Relaxed surfaces of As7NaCdO18 (R3m)

Miller indices refer to the conventional cell with roughly a = 8.3 Å, c = 14.7 Å. A slab's termination, or an adsorbate's site, needn't be the most stable one. Unless it was free, the lattice is the bulk crystal's, which may come from another functional.

A (0001) slab (21 As, 3 Cd, 3 Na and 54 O atoms), relaxed in r2SCAN+rVV10 with the first 30 atoms held:
81
Lattice="8.3722 0 0 -4.1861 7.2505 0 0 0 29.0658" pbc="T T F"
Cd 4.186 2.417 11.817
Na 0 0 11.875
As 0 4.834 12.3
O 4.186 0.643 13.288
O 1.6 0.923 13.296
O 6.773 0.923 13.296
O 0 3.147 13.267
O 2.65 3.304 13.288
O 5.722 3.304 13.288
O 4.186 5.404 13.296
O -1.46 5.677 13.267
O 1.46 5.677 13.267
As 2.811 0.05 14.341
As 5.561 0.05 14.341
As 1.448 2.41 14.341
As 6.924 2.41 14.341
As 2.823 4.791 14.341
As 5.549 4.791 14.341
O 0 1.833 15.27
O -1.581 3.921 15.316
O 1.581 3.921 15.316
O -2.599 6.334 15.27
O 2.599 6.334 15.27
O 0 6.66 15.316
O 2.595 1.498 15.397
O 5.777 1.498 15.397
O 4.186 4.254 15.397
Cd 0 0 16.708
Na 0 4.834 16.765
As 4.186 2.417 17.191
As 0 0 7.653
O 1.414 0.816 8.512
O 6.959 0.816 8.512
O 4.186 5.618 8.512
O 4.186 0.576 8.613
O 0 3.05 8.558
O 2.592 3.337 8.613
O 5.78 3.337 8.613
O -1.545 5.725 8.558
O 1.545 5.725 8.558
As -1.348 2.483 9.59
As 1.348 2.483 9.59
As -2.709 4.842 9.59
As 2.709 4.842 9.59
As -1.362 7.176 9.59
As 1.362 7.176 9.59
O 2.563 1.48 10.511
O 5.809 1.48 10.511
O 4.186 4.291 10.511
O 0 1.83 10.605
O -2.601 6.336 10.605
O 2.601 6.336 10.605
O -1.57 3.927 10.707
O 1.57 3.927 10.707
O 0 6.647 10.707
O 4.186 0.716 18.222
O 1.529 0.883 18.218
O 6.843 0.883 18.218
O 2.713 3.267 18.222
O 5.659 3.267 18.222
O 4.186 5.485 18.218
O 0 3.034 18.251
O -1.558 5.733 18.251
O 1.558 5.733 18.251
As -1.351 2.36 19.268
As 1.351 2.36 19.268
As -2.818 4.9 19.268
As 2.818 4.9 19.268
As -1.466 7.241 19.268
As 1.466 7.241 19.268
O 2.589 1.495 20.256
O 5.783 1.495 20.256
O 0 1.855 20.335
O -1.654 3.879 20.263
O 1.654 3.879 20.263
O 4.186 4.261 20.256
O -2.58 6.323 20.335
O 2.58 6.323 20.335
O 0 6.744 20.263
Cd 0 4.834 21.273
Na 4.186 2.417 21.452

A (11-20) slab (21 As, 3 Cd, 3 Na and 54 O atoms), relaxed in r2SCAN+rVV10:
81
Lattice="6.8761 0 0 -3.3177 10.3134 0 0 0 26.3913" pbc="T T F"
O -1.188 5.057 6.309
O 0.695 8.675 6.84
O 0.324 1.923 7.126
O 3.658 8.36 7.118
O 3.33 1.57 7.166
O 3.169 5.448 7.638
As 2.122 8.567 7.588
As 4.888 5.19 7.678
As 1.817 1.736 7.809
Cd 5.294 1.671 8.537
Na -1.308 8.619 8.525
O 4.967 3.904 8.912
As 2.053 5.443 9.049
O -1.43 6.259 8.966
O 1.743 7.361 9.021
O 2.141 9.751 8.972
O 1.533 0.546 9.109
O 2.045 2.938 9.115
As 5.233 5.08 10.382
O 3.331 5.472 10.435
As 1.891 8.663 10.439
As 1.737 1.752 10.466
O -0.08 2.038 10.53
O 3.489 1.354 10.639
O 0.097 4.804 10.61
O 3.641 8.241 10.588
O 0.102 8.955 10.564
O 5.057 3.723 11.547
O -1.649 6.43 11.584
O 1.739 7.256 11.645
O 1.986 10.013 11.611
O 1.744 3.06 11.695
O 1.6 0.361 11.778
As -0.026 3.395 11.754
As 3.516 6.944 11.83
As 0.217 10.305 11.814
As 0.309 0.24 13.196
O 3.768 1.115 13.196
O -0.287 2.147 13.196
Na 3.448 3.433 13.196
O 0.166 4.495 13.196
O 3.187 5.771 13.196
Cd 0.066 6.819 13.196
O 3.933 8.047 13.196
O -0.1 9.119 13.196
O 1.6 0.361 14.613
As -0.026 3.395 14.637
As 3.516 6.944 14.561
As 0.217 10.305 14.578
O 1.744 3.06 14.696
O 1.739 7.256 14.746
O 5.057 3.723 14.844
O -1.649 6.43 14.807
O 1.986 10.013 14.78
O 3.489 1.354 15.753
O 0.097 4.804 15.782
O 3.641 8.241 15.804
O 0.102 8.955 15.827
As 1.737 1.752 15.925
O -0.08 2.038 15.862
As 5.233 5.08 16.009
O 3.331 5.472 15.956
As 1.891 8.663 15.952
O 1.533 0.546 17.282
O 2.045 2.938 17.276
As 2.053 5.443 17.343
O -1.43 6.259 17.425
O 1.743 7.361 17.37
O 2.141 9.751 17.419
O 4.967 3.904 17.479
Cd 5.294 1.671 17.854
Na -1.308 8.619 17.866
As 1.817 1.736 18.582
As 4.888 5.19 18.713
O 3.169 5.448 18.753
As 2.122 8.567 18.803
O 3.33 1.57 19.225
O 0.324 1.923 19.265
O 3.658 8.36 19.273
O 0.695 8.675 19.551
O -1.188 5.057 20.083

A (0001) slab (21 As, 3 Cd, 3 Na and 54 O atoms), relaxed in r2SCAN+rVV10 with the first 30 atoms held:
81
Lattice="8.3722 0 0 -4.1861 7.2505 0 0 0 29.5489" pbc="T T F"
Cd 0 4.834 12.3
Na 4.186 2.417 12.358
As 0 0 12.784
O 4.186 0.57 13.779
O 1.46 0.843 13.75
O 6.912 0.843 13.75
O 0 3.06 13.771
O 2.587 3.34 13.779
O 5.786 3.34 13.779
O 4.186 5.564 13.75
O -1.536 5.72 13.771
O 1.536 5.72 13.771
As -1.375 2.466 14.825
As 1.375 2.466 14.825
As -2.738 4.827 14.825
As 2.738 4.827 14.825
As -1.363 7.208 14.825
As 1.363 7.208 14.825
O 2.599 1.501 15.753
O 5.773 1.501 15.753
O 0 1.826 15.799
O 4.186 4.249 15.753
O -2.605 6.338 15.799
O 2.605 6.338 15.799
O -1.591 3.915 15.88
O 1.591 3.915 15.88
O 0 6.671 15.88
Na 0 0 17.249
Cd 4.186 2.417 17.191
As 0 4.834 17.674
Cd 0 0 7.419
As 4.186 2.417 7.93
O 4.186 0.773 8.753
O 1.56 0.901 8.78
O 6.812 0.901 8.78
O 0 2.962 8.795
O 2.762 3.239 8.753
O 5.61 3.239 8.753
O 4.186 5.449 8.78
O -1.621 5.769 8.795
O 1.621 5.769 8.795
As -1.346 2.371 9.863
As 1.346 2.371 9.863
As -2.805 4.9 9.863
As 2.805 4.9 9.863
As -1.46 7.23 9.863
As 1.46 7.23 9.863
O 2.608 1.506 10.818
O 5.765 1.506 10.818
O -1.588 3.917 10.76
O 1.588 3.917 10.76
O 4.186 4.239 10.818
O 0 6.667 10.76
O 0 1.828 10.916
O -2.603 6.337 10.916
O 2.603 6.337 10.916
O 0 3.217 18.476
O -1.4 5.642 18.476
O 1.4 5.642 18.476
O 4.186 0.642 18.591
O 1.623 0.937 18.558
O 6.749 0.937 18.558
O 2.649 3.304 18.591
O 5.723 3.304 18.591
O 4.186 5.376 18.558
As 2.808 0.081 19.662
As 5.565 0.081 19.662
As 1.474 2.391 19.662
As 6.898 2.391 19.662
As 2.853 4.778 19.662
As 5.519 4.778 19.662
O 0 1.873 20.496
O -2.564 6.314 20.496
O 2.564 6.314 20.496
O -1.573 3.925 20.602
O 1.573 3.925 20.602
O 0 6.65 20.602
O 2.608 1.506 20.693
O 5.764 1.506 20.693
O 4.186 4.239 20.693
Na 0 4.834 21.904

A (10-11) slab (14 As, 2 Cd, 2 Na and 36 O atoms), relaxed in r2SCAN+rVV10 with the first 18 atoms held:
54
Lattice="6.8761 0 0 -1.7792 6.6419 0 0 0 27.0262" pbc="T T F"
As 4.793 1.599 11.932
O 1.364 2.236 12.45
O 3.29 4.745 12.45
O 6.714 0.124 12.784
As 1.607 0.484 12.798
As 5.045 4.964 12.798
O -0.043 5.309 12.884
O 3.512 0.74 13.116
O 5.291 3.058 13.116
Na 1.617 4.036 13.91
O 1.626 0.753 14.593
O 4.79 4.877 14.593
O 3.29 2.752 14.905
As 3.371 0.957 15.047
As 5.045 3.138 15.047
O 5.166 1.312 15.113
O -0.043 3.293 15.368
O 1.905 5.831 15.368
Na 3.252 2.781 7.636
O -0.322 3.433 7.867
O 1.698 6.064 7.867
O 6.702 0.134 8.282
O 4.859 1.548 8.564
As -0.251 1.963 8.658
As 3.136 6.377 8.658
O 1.611 1.901 8.884
O 3.677 4.594 8.884
Cd -0.044 5.31 9.269
O -0.221 2.165 10.406
O 2.949 6.295 10.406
O 1.613 4.039 10.522
As 1.598 2.217 10.669
As 3.369 4.525 10.669
O 3.493 2.596 10.833
O 1.896 0.442 10.969
O 5.16 4.696 10.969
Cd 6.86 0.012 15.973
O 3.002 0.986 16.807
O 4.921 3.487 16.807
O -0.15 5.392 17.078
As -0.209 3.587 17.182
As 1.578 5.916 17.182
O 0.158 1.758 17.409
O 1.732 3.947 17.446
O 3.44 6.034 17.409
As 2.855 3.086 18.73
O -0.482 3.471 18.949
O 1.62 6.21 18.949
As -0.013 1.728 19.165
As 3.424 6.207 19.165
O -1.663 6.553 19.305
O 5.152 1.323 19.679
O 1.581 2.168 19.754
O 3.411 4.553 19.754

A (11-23) slab (28 As, 4 Cd, 4 Na and 72 O atoms), relaxed in r2SCAN+rVV10 with the first 43 atoms held:
108
Lattice="6.8761 0 0 -1.7792 13.5758 0 0 0 26.6074" pbc="T T F"
O -0.162 7.186 10.865
As -0.052 2.654 11.224
As 1.607 7.096 11.214
As 3.371 11.635 11.28
O 1.737 2.916 11.464
O 5.166 11.915 11.507
O 3.512 7.327 11.551
Cd -0.041 10.342 11.718
Na 3.396 1.306 11.755
As 4.793 5.945 12.032
O 1.626 8.737 11.989
O 3.29 13.279 12.014
O -0.162 4.243 12.074
As 1.607 4.552 12.259
As 3.371 9.114 12.315
As 5.045 13.55 12.324
O 3.512 4.625 12.661
O 5.166 9.074 12.674
O -0.043 13.532 12.679
O 6.569 1.718 12.758
O 1.364 6.257 12.792
O 2.998 10.801 12.837
O 5.291 6.659 13.77
O 0.16 11.213 13.841
O 3.684 2.185 13.895
O 1.626 3.929 13.963
O 3.29 8.46 13.993
O 4.935 13.017 14.046
As 5.045 8.485 14.404
As -0.172 12.927 14.395
As 3.371 3.89 14.46
O -0.043 8.747 14.644
O 5.166 4.171 14.688
O 1.733 13.158 14.732
Cd -0.041 2.597 14.898
Na 1.617 7.138 14.936
O 1.626 0.992 15.169
O 3.29 5.534 15.194
As 3.014 11.776 15.212
O 4.935 10.074 15.254
As -0.172 10.383 15.439
As 3.371 1.369 15.495
As 5.045 5.805 15.504
O 5.382 10.617 7.272
O 3.489 5.894 7.484
O 5.471 4.12 7.562
O 0.295 8.638 7.582
O 1.762 13.405 7.586
O 1.288 1.444 8.004
As -0.142 10.341 8.143
O 1.649 10.752 8.14
As 4.986 5.78 8.251
O -0.041 6.097 8.267
Na 3.528 9.255 8.306
As 2.918 1.195 8.411
O 5.562 1.564 8.374
Cd 1.845 4.853 8.51
O 3.411 2.824 8.601
As 6.797 0.336 8.699
O 5.025 7.467 8.873
O -0.143 12.016 9.045
As 5.279 3.21 9.05
As -0.051 7.765 9.075
As 1.606 12.233 9.168
O 1.76 7.649 9.519
O 3.385 12.25 9.526
O 0.132 3.392 9.569
O 4.696 4.865 9.744
O -0.384 9.481 9.709
O 3.058 0.386 9.899
O 0.267 0.873 10.6
O 1.969 5.374 10.696
O 3.693 9.906 10.744
O 5.087 2.574 10.765
O 1.591 11.597 10.891
O 5.14 1.359 15.939
O -0.043 5.842 15.888
O 1.697 10.493 15.914
O 4.783 7.545 15.96
O -0.41 12.089 15.998
O 2.972 3.081 16.105
O 0.022 3.461 16.857
O 3.534 12.493 16.943
O 1.905 8.047 16.973
O 3.252 0.721 17.211
O -0.17 9.77 17.216
O 4.964 5.324 17.272
As -0.142 5.179 17.558
As 4.986 0.716 17.675
O 1.73 5.195 17.66
As 1.583 9.76 17.662
O 3.388 9.955 17.795
O -0.022 0.927 17.865
Cd 4.917 8.346 18.01
As 2.826 3.839 18.084
Na -0.25 12.763 18.25
As -0.082 2.625 18.371
O 5.032 2.294 18.546
O 0.048 6.734 18.524
As 1.747 7.289 18.531
O 1.62 11.327 18.562
As 3.399 11.654 18.593
O 1.683 2.636 18.751
O -0.305 4.239 19.111
O 3.013 13.336 19.14
O 3.225 6.895 19.156
O 1.312 8.85 19.206
O 4.817 11.392 19.367

A (01-15) slab (28 As, 4 Cd, 4 Na and 72 O atoms), relaxed in r2SCAN+rVV10 with the first 47 atoms held:
108
Lattice="8.3722 0 0 4.1861 13.0363 0 0 0 27.8103" pbc="T T F"
O 2.65 5.428 11.619
O 5.722 5.428 11.619
O 8.372 5.275 11.659
As 2.823 7.202 12.038
As 5.549 7.202 12.038
O 8.372 9.3 12.24
O 5.773 8.981 12.32
O 10.971 8.981 12.32
O 1.6 3.224 12.52
O 6.773 3.224 12.52
O 4.186 2.962 12.617
As 8.372 12.791 12.85
As 6.924 4.994 12.931
As 9.821 4.994 12.931
O 4.186 7.1 13.218
O 6.791 6.761 13.268
O 9.953 6.761 13.268
Cd 4.186 10.369 13.309
O 2.726 0.899 13.43
O 5.646 0.899 13.43
O 8.372 0.656 13.559
As 2.811 2.807 13.817
As 5.561 2.807 13.817
O 8.372 4.808 14.009
O 2.595 4.546 14.251
O 5.777 4.546 14.251
Na 8.372 8.151 14.269
O 5.722 11.743 14.339
O 11.022 11.743 14.339
O 8.372 11.59 14.379
As 1.363 0.481 14.758
As 7.01 0.481 14.758
O 1.587 2.26 15.04
O 6.785 2.26 15.04
O 4.186 2.579 14.96
O 6.773 9.54 15.24
O 9.972 9.54 15.24
O 4.186 9.277 15.337
As 4.186 6.07 15.57
As 6.924 11.31 15.651
As 9.821 11.31 15.651
O 8.372 0.379 15.938
O 2.605 0.04 15.988
O 5.767 0.04 15.988
Cd 8.372 3.648 16.029
O 2.726 7.214 16.15
O 5.646 7.214 16.15
As 8.372 0.407 7.648
O 4.186 1.157 8.11
O 1.37 1.395 8.065
O 7.001 1.394 8.065
Cd 8.372 11.129 8.417
O 6.707 12.272 8.825
O 10.037 12.272 8.825
O 4.186 12.046 8.969
As 2.784 1.152 9.313
As 5.588 1.152 9.312
O 2.598 2.816 9.666
O 5.774 2.816 9.666
O 5.833 10.007 9.8
O 10.911 10.007 9.8
O 8.372 9.593 9.897
As 8.372 6.514 10.249
As 5.632 11.808 10.215
As 11.112 11.808 10.215
O 4.186 0.763 10.461
O 1.584 0.512 10.575
O 6.788 0.512 10.575
Cd 4.186 3.917 10.624
O 6.949 7.581 10.711
O 9.795 7.581 10.711
O 4.186 7.376 10.842
As 6.974 9.585 11.123
As 9.77 9.585 11.123
O 4.186 11.555 11.297
O 6.825 11.322 11.523
O 9.919 11.322 11.523
Na 8.372 1.848 11.555
O 8.374 6.956 16.259
As 5.567 9.194 16.563
As 11.175 9.191 16.564
O 8.372 11.153 16.686
Na 4.187 1.34 16.91
O 4.188 4.925 16.946
O 5.759 10.9 16.946
O 10.982 10.895 16.947
O 6.838 5.018 17.049
O 9.881 4.996 17.071
As 7.028 6.832 17.491
As 9.704 6.822 17.5
O 4.186 8.916 17.686
O 2.619 2.767 17.81
O 5.718 2.794 17.767
O 10.006 8.547 17.768
O 6.747 8.56 17.755
O 8.376 2.432 18.112
As 5.612 4.61 18.311
As 2.66 4.55 18.386
O 2.569 6.293 18.742
O 5.75 6.335 18.706
O 8.36 6.661 18.653
As 6.864 2.382 19.02
As 1.547 2.213 19.116
O 4.165 4.336 19.299
O 6.718 4.014 19.623
Na 4.151 7.716 19.554
O 1.618 3.907 19.688
O 6.726 1.113 19.987

A (10-14) slab (28 As, 4 Cd, 4 Na and 72 O atoms), relaxed in r2SCAN+rVV10 with the first 45 atoms held:
108
Lattice="8.3722 0 0 0 10.8339 0 0 0 28.6619" pbc="T T F"
As 2.811 1.172 11.867
As 5.561 1.172 11.867
As 0 6.816 12.205
O 1.587 2.453 12.259
O 6.785 2.453 12.259
O 0 8.757 12.307
O 4.186 2.183 12.447
O 2.65 8.627 12.395
O 5.722 8.627 12.395
Na 4.186 4.467 12.916
As 1.448 9.9 12.932
As 6.924 9.9 12.932
O 1.46 6.5 13.448
O 6.912 6.5 13.448
O 4.186 6.756 13.351
O 0 0 13.5
O 2.595 0.355 13.462
O 5.777 0.355 13.462
Cd 0 2.284 13.956
As 2.823 7.775 14.007
As 5.549 7.775 14.007
O 0 4.53 14.467
O 1.581 8.991 14.484
O 6.791 8.991 14.484
O 2.587 4.284 14.601
O 5.786 4.284 14.601
O 4.186 8.731 14.706
As 1.375 5.536 15.14
As 6.997 5.536 15.14
As 4.186 0.346 15.478
O 2.599 6.817 15.532
O 5.773 6.817 15.532
O 4.186 2.287 15.579
O 1.536 2.157 15.668
O 6.836 2.157 15.668
O 0 6.548 15.72
As 2.738 3.43 16.205
As 5.635 3.43 16.205
Na 0 8.831 16.189
O 0 0.287 16.623
O 2.726 0.03 16.721
O 5.646 0.03 16.721
O 1.591 4.72 16.735
O 6.781 4.72 16.735
O 4.186 4.364 16.773
Cd 0 5.068 7.708
O 0 7.266 7.697
O 2.39 6.382 8.033
O 5.982 6.382 8.033
As 1.427 7.851 8.807
As 6.945 7.851 8.807
O 2.569 9.042 8.795
O 5.803 9.042 8.795
O 4.186 4.33 8.947
As 4.186 2.488 9.007
O 1.524 4.23 9.083
O 6.848 4.23 9.083
O 0 8.759 9.47
As 2.711 5.548 9.595
As 5.661 5.548 9.595
Na 0 0.126 9.748
O 2.748 2.163 10.115
O 5.624 2.163 10.115
O 0 2.385 10.069
O 4.186 6.469 10.082
O 1.572 6.805 10.233
O 6.8 6.805 10.233
Cd 4.186 8.824 10.58
As 1.359 3.415 10.753
As 7.013 3.415 10.753
O 4.186 0.213 11.11
O 2.627 4.626 11.145
O 5.745 4.626 11.145
O 1.615 10.78 11.293
O 6.757 10.78 11.293
O 0 4.383 11.394
Cd 4.186 6.709 17.232
As 1.365 1.284 17.327
As 7.007 1.284 17.327
O 2.611 2.532 17.749
O 5.761 2.532 17.749
O 4.186 8.922 17.768
O 1.579 8.629 17.949
O 6.793 8.629 17.949
O 0 2.267 17.962
As 2.798 9.902 18.506
As 5.574 9.902 18.506
O 1.613 0.362 18.821
O 6.759 0.362 18.821
O 2.701 6.541 18.903
O 5.671 6.541 18.903
O 4.186 0.084 19.035
O 0 6.513 18.971
As 0 4.714 19.136
Na 4.186 2.277 19.418
As 1.473 7.842 19.605
As 6.9 7.842 19.605
O 4.186 4.503 19.752
O 2.637 9.074 20.075
O 5.735 9.074 20.075
O 1.522 4.388 20.185
O 6.85 4.388 20.185
O 0 8.638 20.168
As 2.817 5.593 20.367
As 5.555 5.593 20.367
O 1.708 6.811 21.066
O 6.665 6.811 21.066
O 4.186 6.13 21.432

A (20-25) slab (35 As, 5 Cd, 5 Na and 90 O atoms), relaxed in r2SCAN+rVV10 with the first 50 atoms held:
135
Lattice="8.3722 0 0 -4.1861 15.5464 0 0 0 26.2943" pbc="T T F"
O 0 15.318 11.132
O 0 10.658 11.212
Na 0 12.989 11.19
O -2.726 15.088 11.282
O 2.726 15.088 11.282
As 2.823 0.906 11.56
As 5.549 0.906 11.56
O 1.581 2.195 11.77
O 6.791 2.195 11.77
O 4.186 1.987 12.042
O 4.186 6.463 11.972
O -1.536 6.354 12.086
O 1.536 6.354 12.086
As 4.186 4.544 12.281
As 2.738 7.712 12.342
As 5.635 7.712 12.342
O -1.591 9.084 12.589
O 1.591 9.084 12.589
O 4.186 8.745 12.701
Cd 4.186 11.074 12.666
O 4.186 13.377 12.693
O -1.6 13.165 12.875
O 1.6 13.165 12.875
As -2.811 14.502 13.138
As 2.811 14.502 13.138
O 2.599 0.291 13.253
O 5.773 0.291 13.253
O 0 4.727 13.413
O 0 0.067 13.493
Na 0 2.398 13.471
O 2.726 4.497 13.563
O 5.646 4.497 13.563
As -1.363 5.861 13.841
As 1.363 5.861 13.841
O 2.605 7.151 14.051
O 5.767 7.151 14.051
O 0 6.943 14.323
O 0 11.418 14.252
O -2.65 11.31 14.366
O 2.65 11.31 14.366
As 0 9.499 14.562
As -1.448 12.667 14.623
As 1.448 12.667 14.623
Cd 4.186 0.483 14.946
O -2.595 14.04 14.87
O 2.595 14.04 14.87
O 4.186 2.786 14.974
O 0 13.7 14.982
O 1.6 2.574 15.156
O 6.773 2.574 15.156
O -2.026 14.628 7.052
O -0.163 12.053 7.259
O -2.73 12.036 7.5
O 2.574 12.398 7.579
As -0.079 10.331 7.701
As -1.437 13.267 7.721
O 0.295 14.475 7.887
O 4.17 3.711 7.966
Cd 4.14 1.266 8.246
As 1.821 13.827 8.252
O 2.822 15.14 8.288
O 1.667 3.234 8.361
O 6.674 3.262 8.362
O 1.653 5.927 8.446
O 6.684 5.956 8.449
As 2.751 4.703 8.724
As 5.594 4.724 8.729
O 4.1 10.416 8.756
Na 4.178 8.037 8.939
O -1.461 10.178 8.921
O 1.386 10.312 8.881
O 4.168 5.79 9.041
As -2.871 11.548 9.208
As 2.777 11.547 9.252
O -1.579 12.891 9.443
O -0.032 1.522 9.693
O 1.638 12.93 9.728
O 2.616 1.366 9.8
O 5.675 1.434 9.827
O 4.165 12.586 9.78
As 4.173 15.191 9.95
As 1.428 2.763 10.068
As 6.909 2.779 10.067
Cd -0.01 6.123 10.053
O 0 8.453 10.335
O -0.009 3.81 10.421
O 2.611 4.114 10.391
O 5.753 4.149 10.401
O 2.57 8.228 10.567
O 5.786 8.236 10.571
As 1.366 9.536 10.892
As -1.386 9.553 10.866
O -2.604 10.898 10.889
O 2.58 10.86 10.917
As 2.823 3.915 15.42
As 5.549 3.915 15.421
O 1.604 5.261 15.528
O 6.768 5.26 15.528
O 4.186 5.038 15.74
O 4.186 9.672 15.742
O -1.417 9.441 15.793
O 1.418 9.441 15.794
As -2.835 10.834 16.174
As 2.834 10.834 16.175
Na 4.186 7.277 16.309
O -1.569 12.106 16.336
O 1.569 12.107 16.336
O 2.694 0.755 16.595
O 5.679 0.755 16.593
O 0 0.883 16.647
O 4.186 11.902 16.65
As 1.472 2.163 16.954
As 6.9 2.163 16.954
O 0.001 7.648 16.98
Cd 0 5.482 17.064
O 2.612 3.499 17.15
O 5.76 3.499 17.151
As 4.187 14.584 17.184
O 0 3.197 17.33
As -1.407 8.728 17.531
As 1.408 8.729 17.532
O -2.464 10.173 17.795
O 2.464 10.174 17.796
O 2.394 7.482 17.901
O 5.98 7.48 17.899
O 0 14.501 17.904
Na 0 12.102 18.005
As 2.811 0.165 18.239
As 5.561 0.164 18.238
O 0 9.567 18.338
O -2.677 14.525 18.332
O 2.677 14.525 18.331
O 1.699 1.535 18.625
O 6.673 1.535 18.624
O 4.186 0.95 19.136
